Relaxed surfaces of Sc2InS (P63/mmc)

Miller indices refer to the conventional cell with roughly a = 3.6 Å, c = 15.1 Å. A slab's termination, or an adsorbate's site, needn't be the most stable one. Unless it was free, the lattice is the bulk crystal's, which may come from another functional.

A (10-10) slab with S2 beyond the crystal's formula (In14S16Sc28), relaxed in r2SCAN:
58
Lattice="3.5789 0 0 0 30.2092 0 0 0 28.3306" pbc="T T F"
In 1.789 11.307 8.086
Sc 0 8.989 8.731
Sc 0 13.638 8.695
S 1.789 7.334 9.414
S 1.789 15.306 9.351
S 1.789 22.408 9.43
S 1.789 0.255 9.489
Sc 0 21.097 10.497
Sc 0 1.551 10.572
Sc 0 16.62 10.612
Sc 0 6.043 10.693
In 0 11.322 10.748
In 0 26.437 11.19
Sc 1.789 24.001 11.379
Sc 1.789 28.862 11.428
Sc 1.789 13.689 11.514
Sc 1.789 8.971 11.561
In 1.789 3.796 11.725
In 1.789 18.855 11.675
S 0 22.59 12.531
S 0 0.069 12.599
S 0 15.107 12.605
S 0 7.561 12.671
In 1.789 11.355 13.668
Sc 1.789 16.546 13.668
Sc 1.789 21.161 13.655
Sc 1.789 1.494 13.756
Sc 1.789 6.121 13.751
In 1.789 26.401 13.778
In 0 3.808 14.552
Sc 0 24.088 14.58
Sc 0 28.716 14.574
Sc 0 9.048 14.676
Sc 0 13.663 14.663
In 0 18.854 14.662
S 1.789 15.102 15.725
S 1.789 22.649 15.659
S 1.789 30.14 15.732
S 1.789 7.619 15.8
In 0 26.413 16.605
In 0 11.354 16.655
Sc 0 16.52 16.817
Sc 0 21.238 16.769
Sc 0 1.347 16.902
Sc 0 6.208 16.952
In 1.789 3.772 17.141
In 1.789 18.887 17.583
Sc 1.789 24.166 17.637
Sc 1.789 13.589 17.719
Sc 1.789 9.112 17.834
Sc 1.789 28.659 17.758
S 0 29.954 18.842
S 0 7.801 18.901
S 0 22.875 18.916
S 0 14.903 18.979
Sc 1.789 16.571 19.636
Sc 1.789 21.22 19.599
In 0 18.902 20.244

A (10-10) slab with S2 beyond the crystal's formula (In8S10Sc16), relaxed in r2SCAN:
34
Lattice="3.5789 0 0 0 15.1046 0 0 0 27.2975" pbc="T T F"
S 0 0.25 7.414
S 0 7.302 7.414
Sc 1.789 1.547 8.499
Sc 1.789 6.005 8.499
In 1.789 11.328 9.159
Sc 0 8.909 9.336
Sc 0 13.747 9.336
In 0 3.776 9.685
S 1.789 0.012 10.522
S 1.789 7.541 10.522
Sc 0 1.443 11.627
Sc 0 6.109 11.627
In 0 11.328 11.695
In 1.789 3.776 12.523
Sc 1.789 9.056 12.588
Sc 1.789 13.601 12.588
S 0 0 13.649
S 0 7.552 13.649
Sc 1.789 1.504 14.71
Sc 1.789 6.048 14.71
In 1.789 11.328 14.775
In 0 3.776 15.602
Sc 0 8.995 15.67
Sc 0 13.661 15.67
S 1.789 7.564 16.776
S 1.789 15.093 16.776
In 0 11.328 17.612
Sc 0 1.357 17.962
Sc 0 6.195 17.962
In 1.789 3.776 18.139
Sc 1.789 9.099 18.798
Sc 1.789 13.557 18.798
S 0 7.803 19.883
S 0 14.854 19.883

A (10-10) slab with InS beyond the crystal's formula (In14S14Sc26), relaxed in r2SCAN:
54
Lattice="3.5789 0 0 0 30.2092 0 0 0 28.3306" pbc="T T F"
In 1.789 11.323 8.024
Sc 0 9.013 8.706
Sc 0 13.652 8.661
S 1.789 15.312 9.327
S 1.789 7.358 9.403
S 1.789 22.347 9.422
Sc 0 21.017 10.484
Sc 0 16.616 10.593
Sc 0 6.107 10.713
In 0 11.354 10.701
In 0 26.311 11.262
Sc 1.789 23.897 11.385
Sc 1.789 9.015 11.527
Sc 1.789 13.708 11.49
In 1.789 18.815 11.665
In 1.789 3.819 11.797
Sc 1.789 28.618 11.831
S 0 0.035 12.471
S 0 22.492 12.536
S 0 15.113 12.596
S 0 7.641 12.669
In 1.789 11.395 13.616
Sc 1.789 1.416 13.663
Sc 1.789 16.538 13.673
Sc 1.789 21.084 13.663
Sc 1.789 6.213 13.75
In 1.789 26.375 13.903
In 0 3.835 14.427
Sc 0 23.996 14.58
Sc 0 9.125 14.667
Sc 0 13.671 14.657
In 0 18.814 14.715
Sc 0 28.794 14.668
S 1.789 15.097 15.734
S 1.789 22.568 15.662
S 1.789 7.718 15.794
S 1.789 30.174 15.86
Sc 0 1.591 16.5
In 0 26.391 16.533
In 0 11.394 16.666
Sc 0 16.501 16.84
Sc 0 21.194 16.804
Sc 0 6.312 16.946
In 1.789 3.898 17.068
In 1.789 18.855 17.629
Sc 1.789 24.103 17.618
Sc 1.789 13.594 17.737
Sc 1.789 9.192 17.847
S 0 7.862 18.909
S 0 22.852 18.928
S 0 14.897 19.003
Sc 1.789 21.196 19.625
Sc 1.789 16.557 19.67
In 0 18.886 20.307

A (10-10) slab with In2 beyond the crystal's formula (In18S16Sc32), relaxed in r2SCAN:
66
Lattice="7.1577 0 0 0 15.1046 0 0 0 28.3306" pbc="T T F"
In 1.785 11.328 8.034
In 5.381 11.328 7.973
Sc 0.011 9.012 8.667
Sc 3.576 9.026 8.667
Sc 0.011 13.645 8.667
Sc 3.576 13.631 8.667
In 5.401 3.776 9.184
S 1.798 0.217 9.327
S 1.798 7.336 9.327
S 5.368 0.099 9.395
S 5.368 7.453 9.395
Sc 3.622 1.586 10.527
Sc 7.127 1.553 10.545
Sc 3.622 5.966 10.527
Sc 7.127 5.999 10.545
In 3.584 11.328 10.723
In 7.152 11.328 10.682
Sc 1.786 8.949 11.5
Sc 5.373 8.975 11.541
Sc 1.786 13.708 11.5
Sc 5.373 13.682 11.541
In 1.777 3.776 11.669
In 5.427 3.776 12.032
S 0.002 0.031 12.598
S 3.578 0.07 12.562
S 0.002 7.521 12.598
S 3.578 7.483 12.562
In 1.758 11.328 13.557
In 5.4 11.328 13.645
Sc 5.375 1.416 13.743
Sc 1.779 1.475 13.674
Sc 1.779 6.078 13.674
Sc 5.375 6.136 13.743
Sc 3.572 8.969 14.587
Sc 3.572 13.688 14.587
In 3.547 3.776 14.686
Sc 0.01 9.027 14.657
Sc 0.01 13.63 14.657
In 0.032 3.776 14.773
S 1.788 7.583 15.733
S 1.788 15.073 15.733
S 5.369 7.622 15.769
S 5.369 15.035 15.769
In 3.52 11.328 16.298
In 0.013 11.328 16.661
Sc 0.003 1.396 16.83
Sc 3.574 1.423 16.789
Sc 3.574 6.129 16.789
Sc 0.003 6.156 16.83
In 1.795 3.776 17.648
In 5.364 3.776 17.608
Sc 1.821 9.105 17.786
Sc 5.326 9.139 17.804
Sc 5.326 13.518 17.804
Sc 1.821 13.551 17.786
S 3.579 7.651 18.936
S 3.579 15.006 18.936
S 7.149 7.769 19.004
S 7.149 14.888 19.004
In 3.546 11.328 19.146
Sc 1.778 1.46 19.664
Sc 5.371 1.473 19.663
Sc 1.778 6.092 19.664
Sc 5.371 6.079 19.663
In 0.005 3.776 20.296
In 3.566 3.776 20.358

A (10-10) slab with In2 beyond the crystal's formula (In10S8Sc16), relaxed in r2SCAN:
34
Lattice="3.5789 0 0 0 15.1046 0 0 0 28.3306" pbc="T T F"
In 1.789 11.328 7.96
Sc 0 9.026 8.649
Sc 0 13.631 8.649
In 1.789 3.776 9.017
S 1.789 0.121 9.351
S 1.789 7.431 9.351
Sc 0 1.572 10.486
Sc 0 5.981 10.486
In 0 11.328 10.69
Sc 1.789 8.95 11.516
Sc 1.789 13.707 11.516
In 1.789 3.776 11.926
S 0 0.071 12.567
S 0 7.481 12.567
In 1.789 11.328 13.553
Sc 1.789 1.439 13.728
Sc 1.789 6.114 13.728
Sc 0 8.991 14.602
Sc 0 13.666 14.602
In 0 3.776 14.778
S 1.789 7.623 15.763
S 1.789 15.034 15.763
In 0 11.328 16.405
Sc 0 1.398 16.815
Sc 0 6.155 16.815
In 1.789 3.776 17.641
Sc 1.789 9.124 17.845
Sc 1.789 13.533 17.845
S 0 7.673 18.98
S 0 14.984 18.98
In 0 11.328 19.314
Sc 1.789 1.474 19.682
Sc 1.789 6.078 19.682
In 0 3.776 20.371

A (10-10) slab with In2 beyond the crystal's formula (In18S16Sc32), relaxed in r2SCAN:
66
Lattice="3.5789 0 0 0 30.2092 0 0 0 28.3306" pbc="T T F"
In 1.789 26.644 7.946
In 1.789 11.132 8.076
Sc 0 24.312 8.546
Sc 0 28.927 8.646
Sc 0 13.434 8.704
In 0 18.815 8.659
Sc 0 8.88 8.798
S 1.789 22.686 9.219
S 1.789 0.36 9.355
S 1.789 15.044 9.383
S 1.789 7.249 9.5
Sc 0 21.272 10.375
Sc 0 16.458 10.52
In 0 26.54 10.638
Sc 0 1.615 10.665
Sc 0 5.991 10.792
In 0 11.231 10.825
In 1.789 18.878 11.445
Sc 1.789 24.165 11.423
Sc 1.789 28.878 11.466
Sc 1.789 8.899 11.641
Sc 1.789 13.595 11.603
In 1.789 3.783 11.811
S 0 22.679 12.454
S 0 0.046 12.604
S 0 15.073 12.629
S 0 7.525 12.777
Sc 1.789 21.202 13.5
Sc 1.789 16.593 13.607
In 1.789 26.475 13.564
Sc 1.789 1.448 13.714
In 1.789 11.285 13.714
Sc 1.789 6.072 13.815
Sc 0 24.137 14.516
In 0 18.924 14.616
Sc 0 28.761 14.617
Sc 0 13.616 14.724
In 0 3.735 14.766
Sc 0 9.008 14.83
S 1.789 22.684 15.554
S 1.789 15.136 15.701
S 1.789 30.163 15.727
S 1.789 7.53 15.876
In 0 26.426 16.52
Sc 0 16.614 16.728
Sc 0 21.311 16.69
Sc 0 1.331 16.865
Sc 0 6.044 16.908
In 0 11.331 16.885
In 1.789 18.979 17.505
Sc 1.789 24.218 17.539
In 1.789 3.669 17.693
Sc 1.789 28.594 17.665
Sc 1.789 13.751 17.81
Sc 1.789 8.937 17.955
S 0 22.96 18.831
S 0 15.165 18.948
S 0 29.849 18.976
S 0 7.523 19.112
Sc 1.789 21.329 19.533
Sc 1.789 16.775 19.627
Sc 1.789 1.282 19.684
In 1.789 11.394 19.671
Sc 1.789 5.897 19.784
In 0 19.077 20.255
In 0 3.565 20.384

A (10-10) slab with S2Sc2 beyond the crystal's formula (In14S16Sc30), relaxed in r2SCAN:
60
Lattice="3.5789 0 0 0 30.2092 0 0 0 28.3306" pbc="T T F"
In 1.789 11.331 8.05
Sc 0 9.001 8.686
Sc 0 13.658 8.689
Sc 0 24.172 8.971
S 1.789 15.329 9.348
S 1.789 22.456 9.342
S 1.789 7.335 9.35
S 1.789 0.262 9.469
Sc 0 1.544 10.565
Sc 0 6.032 10.618
Sc 0 16.63 10.619
Sc 0 21.15 10.592
In 0 11.332 10.718
In 0 26.455 10.942
Sc 1.789 28.855 11.403
Sc 1.789 8.968 11.497
Sc 1.789 13.702 11.5
Sc 1.789 24.018 11.552
In 1.789 3.798 11.697
In 1.789 18.884 11.657
S 0 0.042 12.592
S 0 7.547 12.607
S 0 15.114 12.609
S 0 22.586 12.636
In 1.789 11.349 13.613
Sc 1.789 1.484 13.721
Sc 1.789 6.104 13.694
Sc 1.789 16.561 13.669
Sc 1.789 21.161 13.691
In 1.789 26.418 13.663
Sc 0 9.049 14.64
Sc 0 24.105 14.636
Sc 0 28.725 14.609
In 0 3.791 14.668
Sc 0 13.648 14.661
In 0 18.86 14.717
S 1.789 7.623 15.694
S 1.789 15.095 15.722
S 1.789 22.662 15.723
S 1.789 30.168 15.739
In 0 26.411 16.633
In 0 11.325 16.674
Sc 0 6.191 16.779
Sc 0 16.507 16.831
Sc 0 21.241 16.834
Sc 0 1.354 16.927
In 1.789 3.755 17.388
In 1.789 18.877 17.612
Sc 1.789 9.059 17.739
Sc 1.789 13.579 17.712
Sc 1.789 24.177 17.712
Sc 1.789 28.665 17.766
S 0 29.947 18.862
S 0 7.753 18.988
S 0 14.88 18.983
S 0 22.874 18.98
Sc 1.789 6.037 19.36
Sc 1.789 16.551 19.641
Sc 1.789 21.208 19.645
In 0 18.878 20.281
